Relaxed structures: WTeS on Mo0.5W0.5Se2

In the stack, the two sheets are strained by up to about 3% to share a cell.

The stack (Mo6S13Se24Te13W19), relaxed in r2SCAN+rVV10:
75
Lattice="11.7712 0 0 5.8851 10.1945 0 0 0 24.1395" pbc="T T F"
Se 7.846 0.003 7.032
Se 4.906 1.696 7.029
Se 10.789 1.702 7.032
Se 7.849 3.395 7.029
Se 13.731 3.401 7.032
Se 4.902 5.1 7.032
Se 10.792 5.094 7.029
Se 7.846 6.799 7.032
Se 13.735 6.793 7.029
Se 4.906 8.492 7.029
Se 10.788 8.499 7.032
Se 7.849 10.191 7.028
W 5.882 0.008 8.664
Mo 2.946 1.694 8.663
W 8.824 1.705 8.664
Mo 5.89 3.392 8.663
W 11.767 3.405 8.664
Mo 8.833 5.09 8.663
W 14.71 5.104 8.665
W 5.882 6.802 8.663
Mo 11.775 6.79 8.664
W 8.825 8.502 8.663
Mo 14.717 8.488 8.663
Mo 5.888 10.188 8.662
Se 1.963 0 10.292
Se 7.844 0.002 10.297
Se 4.906 1.699 10.301
Se 10.783 1.701 10.293
Se 7.849 3.394 10.302
Se 13.728 3.403 10.297
Se 4.905 5.098 10.297
Se 10.792 5.095 10.302
Se 7.85 6.8 10.292
Se 13.735 6.791 10.302
Se 4.907 8.488 10.294
Se 10.79 8.502 10.296
S 5.291 0.428 13.734
S 8.461 1.218 13.734
S 11.633 2.002 13.738
S 3.028 2.782 13.735
S 6.194 3.569 13.731
S 9.364 4.353 13.732
S 12.534 5.137 13.732
S 3.929 5.923 13.734
S 7.096 6.704 13.74
S 10.269 7.485 13.736
S 13.438 8.275 13.733
S 16.607 9.061 13.743
S 8.008 9.839 13.744
W 0.31 0.171 15.244
W 3.481 0.954 15.243
W 6.648 1.738 15.24
W 9.818 2.524 15.241
W 12.988 3.307 15.242
W 4.385 4.091 15.24
W 7.554 4.874 15.242
W 10.722 5.658 15.241
W 13.892 6.444 15.241
W 5.288 7.228 15.242
W 8.459 8.01 15.243
W 11.628 8.795 15.241
W 14.796 9.581 15.242
Te 5.29 0.431 17.174
Te 8.459 1.216 17.173
Te 11.628 2 17.174
Te 3.026 2.784 17.174
Te 6.195 3.568 17.174
Te 9.365 4.352 17.174
Te 12.534 5.136 17.174
Te 3.932 5.921 17.174
Te 7.101 6.705 17.174
Te 10.27 7.489 17.174
Te 13.439 8.273 17.174
Te 16.608 9.057 17.175
Te 8.006 9.842 17.175
